Relaxed point defects in Cu2CdSnSe2S2 (C2)

Each is one defect in a periodic cell, named by the atoms that it adds and removes. Nearby atoms may have rearranged, and its site needn't be the most stable one. Unless it was free, the lattice is the bulk crystal's, which may come from another functional.

Cu in place of one Se atom (Cd6Cu13S12Se11Sn6, charge -1), loosely relaxed in r2SCAN:
48
Lattice="3.6804 -8.5588 5.1125 3.6804 8.5588 5.1125 -5.1533 0 10.2187" pbc="T T T"
S 0.671 -1.448 1.949
Cu 1.385 -0.178 3.661
Cu -0.016 1.58 4.73
Cd 3.607 -2.94 5.097
Cd -2.118 0.21 5.119
Cd 3.621 2.813 5.09
Se 1.464 4.264 5.645
Se 1.536 -1.392 5.705
Cu -0.238 -2.922 6.532
Cu -0.183 2.896 6.765
S 4.354 -4.277 7.063
S -1.89 -1.459 7.131
S 4.397 1.404 7.076
Sn 2.403 0.078 7.645
Sn 2.309 5.779 7.634
Sn 2.467 -5.85 7.823
S 0.394 -4.365 8.153
S 0.411 1.379 8.297
Cu 4.886 -2.86 8.736
Cu -1.338 -0.014 8.801
Cu 4.945 2.857 8.76
Se 3.159 -1.368 9.623
Se -3.085 1.496 9.606
Se 3.193 4.342 9.586
Cd 1.061 -2.925 10.102
Cd 7.279 0.018 10.188
Cd 1.155 2.819 10.292
Se -0.993 -1.371 10.798
Se 5.217 1.509 10.753
Se -0.967 4.325 10.785
Cu -2.766 -2.836 11.585
Cu -2.802 2.882 11.613
Cu 3.534 -0.013 11.66
S 1.771 -4.245 12.228
S 1.794 1.368 12.28
Sn -0.194 -5.646 12.732
Sn -0.224 0.056 12.793
Sn -0.194 5.778 12.757
S -2.193 -4.311 13.239
S -2.291 1.411 13.283
S 4.107 -1.339 13.422
Cu 2.411 -2.798 13.912
Cu 2.374 2.819 13.938
Se 0.563 -1.413 14.745
Se 0.57 4.306 14.729
Se 2.823 1.413 15.889
Cu 0.965 -0.015 16.703
S 1.486 -1.463 18.419

Cu in place of one Se atom (Cd6Cu13S12Se11Sn6, charge -3), loosely relaxed in r2SCAN:
48
Lattice="3.6804 -8.5588 5.1125 3.6804 8.5588 5.1125 -5.1533 0 10.2187" pbc="T T T"
S 0.749 -1.35 2.023
Cu 1.457 -0.108 3.717
Cu 0.007 1.764 4.679
Cd 3.544 -2.822 4.991
Cd -1.953 0.261 5.069
Cd 3.637 2.759 5.131
Se 1.22 3.701 5.261
Se 1.496 -1.335 5.746
Cu -0.239 -2.928 6.547
S 4.342 -4.199 6.878
Cu -0.294 2.8 6.916
S -1.914 -1.466 7.132
S 4.431 1.363 7.105
Sn 2.185 5.811 7.346
Sn 2.544 -5.852 7.738
Sn 2.404 0.073 7.719
S 0.429 -4.4 8.165
S 0.383 1.334 8.432
Cu 4.842 -2.975 8.741
Cu 4.848 2.898 8.749
Cu -1.394 -0.058 8.834
Se 3.166 4.463 9.524
Se -3.117 1.483 9.621
Se 3.218 -1.405 9.685
Cd 1.145 -2.997 10.118
Cd 7.286 -0.041 10.256
Cd 1.243 2.915 10.276
Se 5.218 1.503 10.71
Se -0.922 -1.435 10.79
Se -0.944 4.339 10.796
Cu -2.775 -2.786 11.612
Cu -2.785 2.917 11.6
Cu 3.581 -0.011 11.731
S 1.751 -4.249 12.312
S 1.823 1.413 12.261
Sn -0.179 0.082 12.722
Sn -0.241 -5.643 12.758
Sn -0.193 5.769 12.786
S -2.249 -4.304 13.229
S -2.192 1.434 13.232
S 4.065 -1.262 13.551
Cu 2.398 -2.747 13.946
Cu 2.368 2.827 13.981
Se 0.531 -1.337 14.732
Se 0.555 4.303 14.781
Se 2.846 1.397 15.916
Cu 1.043 -0.02 16.761
S 1.456 -1.524 18.464

Cu in place of one Se atom (Cd6Cu13S12Se11Sn6, charge -2, atomic moments summing to 0.7 μB), relaxed in r2SCAN:
48
Lattice="3.6804 -8.5588 5.1125 3.6804 8.5588 5.1125 -5.1533 0 10.2187" pbc="T T T"
S 0.732 -1.344 2.038
Cu 1.487 -0.108 3.712
Cu -0.051 1.727 4.673
Cd 3.556 -2.847 5.023
Cd -2.078 0.206 4.98
Cd 3.668 2.775 5.122
Se 1.21 3.643 5.205
Se 1.495 -1.308 5.744
Cu -0.241 -2.912 6.547
S 4.282 -4.285 6.927
Cu -0.231 2.883 6.952
S -1.906 -1.439 7.103
S 4.438 1.393 7.127
Sn 2.227 5.754 7.34
Sn 2.429 0.081 7.71
Sn 2.452 -5.859 7.775
S 0.425 -4.372 8.178
S 0.392 1.33 8.391
Cu 4.845 -2.986 8.728
Cu -1.382 -0.064 8.829
Cu 4.857 2.93 8.767
Se -3.105 1.471 9.618
Se 3.161 4.456 9.558
Se 3.233 -1.39 9.668
Cd 1.161 -2.971 10.137
Cd 7.298 -0.053 10.249
Cd 1.219 2.906 10.278
Se 5.244 1.515 10.738
Se -0.919 -1.43 10.789
Se -0.971 4.333 10.811
Cu -2.783 -2.767 11.622
Cu -2.797 2.889 11.595
Cu 3.591 0.005 11.721
S 1.755 -4.238 12.313
S 1.825 1.411 12.261
Sn -0.158 0.061 12.727
Sn -0.229 -5.639 12.773
Sn -0.193 5.788 12.767
S -2.232 -4.288 13.23
S -2.148 1.423 13.238
S 4.071 -1.312 13.49
Cu 2.395 -2.762 13.972
Cu 2.362 2.848 13.971
Se 0.54 -1.341 14.758
Se 0.568 4.345 14.768
Se 2.841 1.424 15.915
Cu 1.038 0.001 16.781
S 1.445 -1.531 18.453

Cu in place of one Sn atom (Cd6Cu13S12Se12Sn5, charge -3), relaxed in r2SCAN:
48
Lattice="3.6804 -8.5588 5.1125 3.6804 8.5588 5.1125 -5.1533 0 10.2187" pbc="T T T"
S 0.723 -1.435 2.02
Cu 1.173 0.069 3.712
Se -0.544 1.598 4.384
Cd -2.454 0.05 5.058
Cd 3.631 2.802 5.109
Cd 3.667 -3.033 5.267
Se 1.597 -1.385 5.678
Se 1.558 4.339 5.686
Cu -0.197 2.773 6.446
Cu -0.159 -2.903 6.589
S -1.881 -1.449 7.104
S 4.367 1.4 7.132
S 4.322 -4.397 7.192
Cu 2.395 -5.531 7.662
Sn 2.39 0.02 7.662
Sn 2.394 5.774 7.662
S 0.471 -4.401 8.143
S 0.415 1.403 8.196
Cu 4.9 -2.872 8.745
Cu -1.304 -0.009 8.79
Cu 4.988 2.771 8.882
Se -3.058 1.479 9.635
Se 3.225 4.338 9.639
Se 3.174 -1.372 9.657
Cd 1.109 -3.027 10.068
Cd 1.158 2.796 10.224
Cd 7.247 0.052 10.275
Se -0.937 -1.398 10.796
Se -0.946 4.309 10.812
Se 5.335 1.593 10.942
Cu -2.74 -2.86 11.636
Cu 3.621 0.063 11.626
Cu -2.783 2.86 11.678
S 1.813 -4.308 12.234
S 1.829 1.379 12.248
Sn -0.182 -5.644 12.775
Sn -0.18 0.055 12.776
Sn -0.186 5.784 12.777
S -2.184 -4.316 13.316
S 4.067 -1.437 13.316
S -2.19 1.378 13.308
Cu 2.371 -2.856 13.913
Cu 2.436 2.849 13.886
Se 0.586 4.311 14.739
Se 0.57 -1.403 14.757
Se 2.697 1.473 15.92
Cu 0.935 -0.014 16.762
S 1.509 -1.45 18.452

Cu in place of one Sn atom (Cd6Cu13S12Se12Sn5, charge -2, atomic moments summing to 0.9 μB), relaxed in r2SCAN:
48
Lattice="3.6804 -8.5588 5.1125 3.6804 8.5588 5.1125 -5.1533 0 10.2187" pbc="T T T"
S 0.71 -1.434 2.019
Cu 1.178 0.065 3.714
Se -0.518 1.627 4.385
Cd -2.454 0.066 5.06
Cd 3.643 2.801 5.102
Cd 3.666 -3.036 5.247
Se 1.588 -1.378 5.688
Se 1.57 4.333 5.703
Cu -0.196 2.776 6.459
Cu -0.158 -2.908 6.584
S -1.872 -1.446 7.103
S 4.374 1.401 7.12
S 4.329 -4.429 7.19
Cu 2.387 -5.518 7.669
Sn 2.395 0.047 7.662
Sn 2.395 5.773 7.665
S 0.455 -4.412 8.156
S 0.416 1.403 8.203
Cu 4.907 -2.899 8.749
Cu -1.304 -0.01 8.795
Cu 4.984 2.774 8.87
Se 3.181 -1.365 9.643
Se -3.06 1.476 9.634
Se 3.213 4.33 9.628
Cd 1.109 -3.025 10.094
Cd 1.144 2.795 10.232
Cd 7.247 0.053 10.266
Se -0.937 -1.403 10.795
Se -0.951 4.32 10.813
Se 5.327 1.613 10.938
Cu -2.744 -2.853 11.64
Cu 3.618 0.058 11.624
Cu -2.765 2.856 11.671
S 1.813 -4.313 12.24
S 1.82 1.371 12.25
Sn -0.181 -5.645 12.779
Sn -0.179 0.034 12.775
Sn -0.185 5.787 12.775
S -2.184 -4.32 13.314
S 4.08 -1.433 13.323
S -2.174 1.369 13.303
Cu 2.375 -2.849 13.912
Cu 2.404 2.855 13.886
Se 0.581 4.326 14.738
Se 0.565 -1.413 14.764
Se 2.701 1.479 15.915
Cu 0.942 -0.015 16.752
S 1.492 -1.463 18.44

Cd in place of one S atom (Cd7Cu12S11Se12Sn6, charge -2), loosely relaxed in r2SCAN:
48
Lattice="3.6804 -8.5588 5.1125 3.6804 8.5588 5.1125 -5.1533 0 10.2187" pbc="T T T"
Cd -0.003 -0.037 0.248
S 0.701 -1.525 2.108
Cu 1.181 -0.004 3.711
Se -0.698 1.272 4.533
Se 1.348 4.149 4.904
Cd 3.578 2.816 5.091
Cd 3.703 -3.082 5.232
Se 1.619 -1.417 5.694
Cu -0.265 2.818 6.328
Cu -0.156 -2.793 6.648
S 4.313 1.474 7.133
S -1.883 -1.426 7.205
Cd 4.934 -4.196 7.318
Sn 2.32 5.453 7.531
Sn 2.348 0.073 7.617
Sn 2.406 -5.586 7.661
S 0.412 1.505 8.129
S 0.267 -4.347 8.269
Cu -1.242 0.071 8.807
Cu 4.922 2.853 8.868
Cu 5.187 -2.222 9.149
Se -3.078 1.454 9.633
Se 3.068 -1.301 9.666
Se 3.288 4.381 9.805
Cd 1.096 -3.014 10.206
Cd 1.265 2.828 10.174
Cd 0.978 8.342 10.214
Se -0.944 -1.389 10.767
Se 5.222 1.408 10.824
Se -0.832 4.413 10.763
Cu -2.109 2.6 11.468
Cu -2.742 -2.848 11.662
Cu 3.494 -0.012 11.731
S 1.779 1.418 12.23
S 1.815 -4.34 12.27
Sn -0.159 0.026 12.744
Sn -0.211 -5.655 12.773
Sn -0.171 5.802 12.851
S -2.203 -4.329 13.308
S 4.028 -1.522 13.306
S -2.184 1.317 13.286
Cu 2.275 -2.807 13.876
Cu 2.282 2.81 13.946
Se 0.516 -1.366 14.736
Se 0.544 4.316 14.81
Se 2.665 1.471 15.911
Cu 0.825 0.083 16.658
S 1.664 -1.162 18.395

Cd in place of one S atom (Cd7Cu12S11Se12Sn6, charge -4), loosely relaxed in r2SCAN:
48
Lattice="3.6804 -8.5588 5.1125 3.6804 8.5588 5.1125 -5.1533 0 10.2187" pbc="T T T"
Cd 0.095 -0.05 0.278
S 0.812 -1.503 2.154
Cu 1.005 0.128 3.692
Se -0.915 1.214 4.646
Cd 3.291 2.854 5.035
Se 1.05 4.299 5.097
Se 1.691 -1.355 5.631
Cu -0.348 2.689 6.436
Cu -0.046 -2.764 6.679
S 4.311 1.488 7.054
S -1.871 -1.48 7.2
Cd 4.752 -4.407 7.459
Sn 2.637 5.269 7.485
Sn 2.365 0.089 7.604
Sn 2.262 -5.639 7.754
S 0.437 1.477 8.209
S 0.2 -4.311 8.366
Cu -1.174 -0.046 8.848
Cu 4.964 2.82 8.837
Cu 5.17 -2.278 9.037
Se -3.021 1.408 9.544
Se 3.08 -1.28 9.621
Se 3.38 4.335 9.895
Cd 1.05 -2.907 10.279
Cd 1.435 2.675 10.324
Se -0.621 4.37 10.724
Se 5.297 1.362 10.803
Se -0.865 -1.276 10.934
Cu -2.171 2.774 11.259
Cu -2.589 -2.817 11.7
Cu 3.622 -0.13 11.738
S 1.781 -4.374 12.259
S 1.943 1.278 12.319
Sn -0.23 -5.686 12.753
Sn -0.146 5.723 12.883
Sn -0.303 0.286 13.149
S -2.881 1.857 13.123
S 4.279 -1.718 13.183
S -2.154 -4.317 13.368
Cu 2.472 -2.893 13.797
Cu 2.192 2.812 13.973
Se 0.791 -1.532 14.796
Se 0.427 4.264 14.904
Cd 4.495 -0.408 15.301
Cd -1.256 -3.045 15.562
Se 2.618 1.429 15.92
Cu 0.788 0 16.665
S 1.709 -1.203 18.44

Cd in place of one Se atom (Cd7Cu12S12Se11Sn6, charge -2), loosely relaxed in r2SCAN:
48
Lattice="3.6804 -8.5588 5.1125 3.6804 8.5588 5.1125 -5.1533 0 10.2187" pbc="T T T"
S 0.817 -1.305 2.02
Cu 1.744 -0.204 3.678
Cd -0.134 1.42 4.855
Cd -2.369 0.029 5.113
Cd 3.66 2.768 5.137
Se 1.236 3.708 5.311
Se 1.531 -1.333 5.741
Cu -0.286 -2.885 6.485
S 4.354 -4.204 6.893
S 4.412 1.371 7.118
Cu -0.193 2.962 7.082
S -1.953 -1.484 7.193
Sn 2.275 5.834 7.264
Sn 2.487 -5.771 7.662
Sn 2.424 0.066 7.727
S 0.39 -4.345 8.108
S 0.407 1.332 8.441
Cu 4.836 2.931 8.736
Cu 4.827 -2.987 8.76
Cu -1.389 -0.037 8.845
Se 3.16 4.506 9.478
Se -3.1 1.498 9.613
Se 3.215 -1.398 9.684
Cd 1.141 -2.992 10.082
Cd 7.307 -0.015 10.255
Cd 1.258 2.956 10.271
Se 5.218 1.52 10.679
Se -0.893 -1.419 10.786
Se -0.94 4.351 10.8
Cu -2.729 -2.772 11.635
Cu -2.779 2.918 11.584
Cu 3.578 0.012 11.697
S 1.854 1.446 12.246
S 1.729 -4.236 12.285
Sn -0.107 0.082 12.703
Sn -0.24 -5.641 12.761
Sn -0.231 5.748 12.821
S -2.235 -4.301 13.241
S -2.087 1.467 13.212
S 4.032 -1.355 13.431
Cu 2.374 -2.79 13.939
Cu 2.353 2.872 13.957
Se 0.559 -1.324 14.734
Se 0.563 4.328 14.808
Cd -1.556 -2.83 15.201
Se 2.72 1.435 15.923
Cu 0.988 -0.051 16.801
S 1.439 -1.531 18.493

Cd in place of one Se atom (Cd7Cu12S12Se11Sn6, charge -4), loosely relaxed in r2SCAN:
48
Lattice="3.6804 -8.5588 5.1125 3.6804 8.5588 5.1125 -5.1533 0 10.2187" pbc="T T T"
S 0.686 -1.376 1.936
Cu 1.713 -0.35 3.591
Cd 0.036 1.302 4.945
Cd 3.578 -2.752 5.051
Cd -2.265 0.074 5.212
Se 1.341 3.59 5.29
Se 1.597 -1.247 5.79
Cu -0.168 -2.84 6.461
S 4.346 -4.233 6.888
S 4.758 1.473 7.024
Cu -0.269 3.09 7.002
S -1.905 -1.538 7.227
Sn 2.092 5.816 7.296
Sn 2.513 -5.832 7.704
Sn 2.559 0.292 8
S 0.427 -4.357 8.086
S 0.069 1.451 8.412
Cu 4.834 2.991 8.694
Cu 4.904 -3.075 8.753
Cu -1.545 -0.031 8.862
Se 3.11 4.496 9.479
Se -3.285 1.481 9.625
Se 3.358 -1.637 9.916
Cd 1.151 -2.95 10.025
Cd 1.186 2.882 10.145
Cd 7.133 -0.037 10.222
Se -0.928 -1.429 10.747
Se 5.131 1.568 10.687
Se -0.971 4.326 10.797
Cu -2.775 -2.766 11.602
Cu -2.8 2.873 11.565
Cu 3.535 0.019 11.727
S 1.823 1.472 12.224
S 1.664 -4.13 12.285
Sn -0.105 0.055 12.66
Sn -0.264 -5.574 12.783
Sn -0.206 5.72 12.788
S -2.126 1.373 13.164
S -2.226 -4.197 13.275
S 4.018 -1.241 13.564
Cu 2.374 2.9 13.932
Cu 2.389 -2.758 13.952
Se 0.575 -1.309 14.721
Se 0.55 4.305 14.777
Cd -1.421 2.604 15.325
Se 2.864 1.504 15.9
Cu 1.158 -0.074 16.748
S 1.453 -1.572 18.432

Cd in place of one Se atom (Cd7Cu12S12Se11Sn6, charge -1, atomic moments summing to 0.7 μB), relaxed in r2SCAN:
48
Lattice="3.6804 -8.5588 5.1125 3.6804 8.5588 5.1125 -5.1533 0 10.2187" pbc="T T T"
S 0.806 -1.311 2.004
Cu 1.734 -0.204 3.662
Cd -0.062 1.457 4.852
Cd 3.62 -2.879 5.052
Cd -2.425 0.031 5.075
Se 1.298 3.771 5.419
Se 1.539 -1.335 5.729
Cu -0.304 -2.868 6.45
S 4.294 -4.305 6.985
S 4.425 1.378 7.11
Cu -0.192 2.98 7.11
S -1.94 -1.442 7.151
Sn 2.302 5.827 7.305
Sn 2.359 -5.809 7.691
Sn 2.443 0.065 7.713
S 0.361 -4.308 8.086
S 0.409 1.307 8.408
Cu 4.841 2.939 8.719
Cu 4.846 -2.998 8.774
Cu -1.384 -0.053 8.855
Se 3.146 4.467 9.486
Se -3.088 1.496 9.614
Se 3.221 -1.4 9.666
Cd 1.136 -2.971 10.077
Cd 7.315 -0.017 10.23
Cd 1.215 2.921 10.271
Se 5.222 1.522 10.665
Se -0.898 -1.416 10.794
Se -0.967 4.345 10.801
Cu -2.728 -2.771 11.642
Cu -2.789 2.905 11.591
Cu 3.572 0.029 11.669
S 1.732 -4.228 12.269
S 1.842 1.437 12.251
Sn -0.108 0.06 12.725
Sn -0.232 -5.631 12.776
Sn -0.225 5.766 12.794
S -2.083 1.457 13.223
S -2.222 -4.287 13.258
S 4.033 -1.352 13.39
Cu 2.381 -2.795 13.946
Cu 2.355 2.886 13.939
Se 0.566 -1.348 14.756
Se 0.583 4.361 14.787
Cd -1.453 2.779 15.338
Se 2.735 1.47 15.914
Cu 0.999 -0.041 16.794
S 1.435 -1.535 18.475

Cd in place of one Se atom (Cd7Cu12S12Se11Sn6, charge -3, atomic moments summing to 0.8 μB), relaxed in r2SCAN:
48
Lattice="3.6804 -8.5588 5.1125 3.6804 8.5588 5.1125 -5.1533 0 10.2187" pbc="T T T"
S 0.752 -1.325 1.968
Cu 1.736 -0.245 3.613
Cd -0.067 1.349 4.906
Cd 3.595 -2.801 5.017
Cd 3.695 2.696 5.144
Cd -2.335 0.042 5.167
Se 1.272 3.642 5.294
Se 1.54 -1.331 5.705
Cu -0.236 -2.867 6.468
S 4.349 -4.223 6.896
S 4.602 1.414 7.081
Cu -0.215 3.023 7.063
S -1.932 -1.509 7.223
Sn 2.208 5.818 7.28
Sn 2.5 -5.805 7.694
Sn 2.454 0.167 7.783
S 0.41 -4.345 8.097
S 0.224 1.402 8.472
Cu 4.848 2.959 8.72
Cu 4.849 -3.027 8.766
Cu -1.476 -0.028 8.873
Se 3.133 4.484 9.477
Se -3.198 1.501 9.622
Se 3.27 -1.478 9.756
Cd 1.151 -2.965 10.057
Cd 7.216 -0.019 10.23
Cd 1.223 2.922 10.24
Se 5.179 1.549 10.689
Se -0.914 -1.427 10.778
Se -0.953 4.347 10.806
Cu -2.762 -2.767 11.617
Cu -2.783 2.902 11.579
Cu 3.572 0.001 11.702
S 1.851 1.443 12.244
S 1.708 -4.186 12.284
Sn -0.103 0.067 12.689
Sn -0.25 -5.602 12.768
Sn -0.221 5.736 12.813
S -2.088 1.439 13.193
S -2.23 -4.249 13.25
S 4.038 -1.31 13.489
Cu 2.389 -2.776 13.945
Cu 2.369 2.888 13.937
Se 0.574 -1.321 14.728
Se 0.558 4.311 14.79
Se 2.787 1.474 15.914
Cu 1.086 -0.064 16.776
S 1.442 -1.556 18.467

Cd in place of one Sn atom (Cd7Cu12S12Se12Sn5, charge -2), loosely relaxed in r2SCAN:
48
Lattice="3.6804 -8.5588 5.1125 3.6804 8.5588 5.1125 -5.1533 0 10.2187" pbc="T T T"
S 0.715 -1.444 2.02
Cu 1.256 -0.003 3.717
Se -0.462 1.454 4.569
Cd -2.523 0.015 5.077
Cd 3.6 2.799 5.094
Cd 3.71 -2.979 5.185
Se 1.622 -1.414 5.698
Se 1.556 4.353 5.708
Cu -0.186 -2.843 6.545
Cu -0.175 2.81 6.536
S 4.481 -4.285 7.131
S -1.899 -1.428 7.118
S 4.354 1.392 7.095
Cd 2.395 -5.617 7.662
Sn 2.391 0.023 7.665
Sn 2.394 5.783 7.666
S 0.308 -4.291 8.2
S 0.428 1.391 8.238
Cu 4.958 -2.839 8.79
Cu -1.307 -0.004 8.797
Cu 4.965 2.808 8.796
Se 3.158 -1.411 9.637
Se -3.053 1.488 9.633
Se 3.232 4.355 9.628
Cd 1.07 -2.979 10.145
Cd 1.187 2.798 10.238
Cd 7.313 0.014 10.256
Se -0.97 -1.378 10.806
Se 5.25 1.452 10.761
Se -0.909 4.326 10.792
Cu -2.743 -2.857 11.643
Cu 3.529 -0.004 11.621
Cu -2.71 2.854 11.637
S 1.81 -4.308 12.242
S 1.817 1.38 12.267
Sn -0.182 -5.643 12.775
Sn -0.183 0.054 12.776
Sn -0.185 5.782 12.776
S -2.177 -4.313 13.307
S 4.073 -1.445 13.314
S -2.185 1.376 13.286
Cu 2.372 -2.853 13.906
Cu 2.349 2.85 13.919
Se 0.604 -1.378 14.746
Se 0.544 4.327 14.759
Se 2.69 1.484 15.92
Cu 0.936 -0.006 16.754
S 1.528 -1.429 18.436

Sn in place of one S atom (Cd6Cu12S11Se12Sn7, charge -2), loosely relaxed in r2SCAN:
48
Lattice="3.6804 -8.5588 5.1125 3.6804 8.5588 5.1125 -5.1533 0 10.2187" pbc="T T T"
Cd 0.051 -0.029 0.206
S 0.694 -1.55 2.077
Cu 1.171 0.007 3.642
Se -0.705 1.298 4.506
Se 1.309 4.337 4.951
Cd 3.489 2.852 5.052
Cd 3.609 -2.797 5.392
Se 1.487 -1.282 5.71
Cu -0.22 2.852 6.297
Cu -0.109 -2.852 6.67
S 4.335 1.503 7.089
S -1.873 -1.485 7.173
Sn 4.75 -4.409 7.27
Sn 2.365 5.405 7.517
Sn 2.342 0.159 7.624
Sn 2.336 -5.658 7.66
S 0.404 1.56 8.131
S 0.282 -4.385 8.296
Cu 4.95 -2.228 8.717
Cu -1.195 0.029 8.737
Cu 4.952 2.869 8.82
Se -2.991 1.408 9.604
Se 3.039 -1.211 9.669
Se 3.318 4.37 9.797
Cd 1.115 -2.978 10.199
Cd 1.298 2.805 10.213
Cd 0.957 8.337 10.221
Se -0.93 -1.382 10.768
Se 5.246 1.406 10.802
Se -0.806 4.315 10.786
Cu -2.331 2.596 11.57
Cu -2.686 -2.864 11.719
Cu 3.526 0.001 11.771
S 1.821 -4.335 12.247
S 1.792 1.397 12.287
Sn -0.191 -5.633 12.833
Sn -0.108 -0.055 12.8
Sn -0.181 5.761 12.82
S 4.109 -1.561 13.285
S -2.099 1.223 13.328
S -2.137 -4.269 13.429
Cu 2.404 -2.899 13.9
Cu 2.219 2.844 13.976
Se 0.641 -1.438 14.784
Se 0.502 4.34 14.84
Se 2.688 1.515 15.946
Cu 0.855 0.085 16.673
S 1.67 -1.2 18.395

Sn in place of one S atom (Cd6Cu12S11Se12Sn7, charge -1, atomic moments summing to 0.6 μB), relaxed in r2SCAN:
48
Lattice="3.6804 -8.5588 5.1125 3.6804 8.5588 5.1125 -5.1533 0 10.2187" pbc="T T T"
Cd 0.009 0.027 0.134
S 0.701 -1.481 2.055
Cu 1.184 0.066 3.665
Se -0.639 1.412 4.539
Cd 3.595 2.783 5.09
Cd 3.563 -3.005 5.15
Se 1.531 -1.338 5.652
Se 1.565 4.385 5.671
Cu -0.196 2.84 6.453
Cu -0.145 -2.858 6.56
S -1.874 -1.48 7.144
S 4.337 1.386 7.111
Sn 4.786 -4.204 7.235
Sn 2.358 0.032 7.624
Sn 2.422 -5.56 7.652
Sn 2.383 5.721 7.723
S 0.294 -4.362 8.212
S 0.41 1.428 8.167
Cu -1.276 0.002 8.758
Cu 4.959 2.788 8.802
Cu 5.11 -2.476 9.083
Se -3.034 1.461 9.599
Se 3.089 -1.344 9.664
Se 3.266 4.313 9.683
Cd 1.052 -2.981 10.173
Cd 1.215 2.749 10.197
Cd 1.031 8.449 10.245
Se -0.815 4.372 10.728
Se -0.977 -1.377 10.771
Se 5.235 1.453 10.836
Cu -2.303 2.682 11.525
Cu -2.747 -2.85 11.611
Cu 3.503 -0.005 11.68
S 1.788 -4.319 12.226
S 1.791 1.385 12.253
Sn -0.21 -5.641 12.771
Sn -0.149 -0.015 12.779
Sn -0.185 5.772 12.8
S -2.226 -4.34 13.243
S 4.05 -1.479 13.311
S -2.141 1.317 13.294
Cu 2.313 -2.838 13.861
Cu 2.286 2.815 13.934
Se 0.558 -1.427 14.741
Se 0.533 4.312 14.767
Se 2.665 1.474 15.92
Cu 0.878 0 16.675
S 1.62 -1.27 18.431

Sn in place of one Se atom (Cd6Cu12S12Se11Sn7, charge -2), loosely relaxed in r2SCAN:
48
Lattice="3.6804 -8.5588 5.1125 3.6804 8.5588 5.1125 -5.1533 0 10.2187" pbc="T T T"
Cd 0.01 -0.054 0.076
S 0.877 -1.398 2.017
Cu 1.561 -0.053 3.646
Sn -0.145 1.466 4.58
Cd 3.532 2.767 5.09
Cd -2.486 0.216 5.259
Se 1.135 3.801 5.449
Se 1.593 -1.392 5.737
Cu -0.266 -2.834 6.456
S 4.37 -4.252 6.915
Cu -0.463 2.687 6.897
S 4.334 1.404 7.118
S -1.949 -1.461 7.17
Sn 2.348 5.814 7.3
Sn 2.405 -5.634 7.649
Sn 2.404 0.015 7.721
S 0.356 -4.251 8.128
S 0.399 1.294 8.414
Cu 4.851 -3.014 8.764
Cu 4.836 2.91 8.761
Cu -1.366 -0.091 8.883
Se 3.161 4.478 9.502
Se -3.077 1.475 9.617
Se 3.251 -1.397 9.699
Cd 1.166 -2.977 10.155
Cd 1.235 2.92 10.245
Se 5.311 1.539 10.717
Se -0.9 -1.46 10.827
Se -0.946 4.358 10.784
Cu -2.758 -2.914 11.566
Cu -2.734 2.881 11.594
Cu 3.68 -0.013 11.7
S 1.961 1.436 12.202
S 1.737 -4.221 12.353
Sn -0.025 0.089 12.688
Sn -0.243 -5.618 12.808
Sn -0.237 5.767 12.795
S -2.014 1.395 13.182
S -2.24 -4.301 13.279
S 4.19 -1.3 13.477
Cu 2.478 -2.711 13.946
Cu 2.388 2.869 13.912
Se 0.619 -1.298 14.748
Se 0.517 4.266 14.731
Cd -1.488 -2.82 15.201
Se 2.604 1.521 15.964
Cu 0.902 -0.033 16.841
S 1.431 -1.517 18.501

Sn in place of one Se atom (Cd6Cu12S12Se11Sn7, charge -1, atomic moments summing to 0.7 μB), loosely relaxed in r2SCAN:
48
Lattice="3.6804 -8.5588 5.1125 3.6804 8.5588 5.1125 -5.1533 0 10.2187" pbc="T T T"
S 0.805 -1.367 2.017
Cu 1.559 -0.089 3.679
Sn -0.165 1.515 4.674
Cd 3.63 2.748 5.086
Cd 3.658 8.521 5.135
Cd -2.489 0.098 5.181
Se 1.271 3.863 5.485
Se 1.579 -1.381 5.739
Cu -0.26 -2.85 6.469
S 4.352 -4.242 6.925
Cu -0.309 2.825 6.992
S 4.375 1.39 7.119
S -1.943 -1.471 7.163
Sn 2.336 5.786 7.356
Sn 2.423 -5.663 7.631
Sn 2.421 0.034 7.714
S 0.376 -4.295 8.117
S 0.406 1.288 8.419
Cu 4.851 -3.005 8.768
Cu 4.86 2.905 8.753
Cu -1.384 -0.074 8.863
Se 3.171 4.456 9.514
Se -3.086 1.485 9.618
Se 3.237 -1.395 9.682
Cd 1.149 -2.964 10.119
Cd 1.217 2.916 10.26
Se 5.268 1.525 10.72
Se -0.905 -1.437 10.808
Se -0.957 4.351 10.786
Cu -2.744 -2.836 11.61
Cu -2.758 2.892 11.592
Cu 3.61 0.003 11.688
S 1.898 1.439 12.231
S 1.726 -4.238 12.297
Sn -0.065 0.076 12.697
Sn -0.243 -5.632 12.79
Sn -0.232 5.756 12.793
S -2.061 1.409 13.194
S -2.23 -4.297 13.27
S 4.125 -1.36 13.409
Cu 2.427 -2.771 13.92
Cu 2.365 2.887 13.931
Se 0.622 -1.309 14.739
Se 0.546 4.317 14.765
Cd -1.484 -2.822 15.199
Se 2.658 1.492 15.943
Cu 0.946 -0.038 16.827
S 1.435 -1.532 18.487
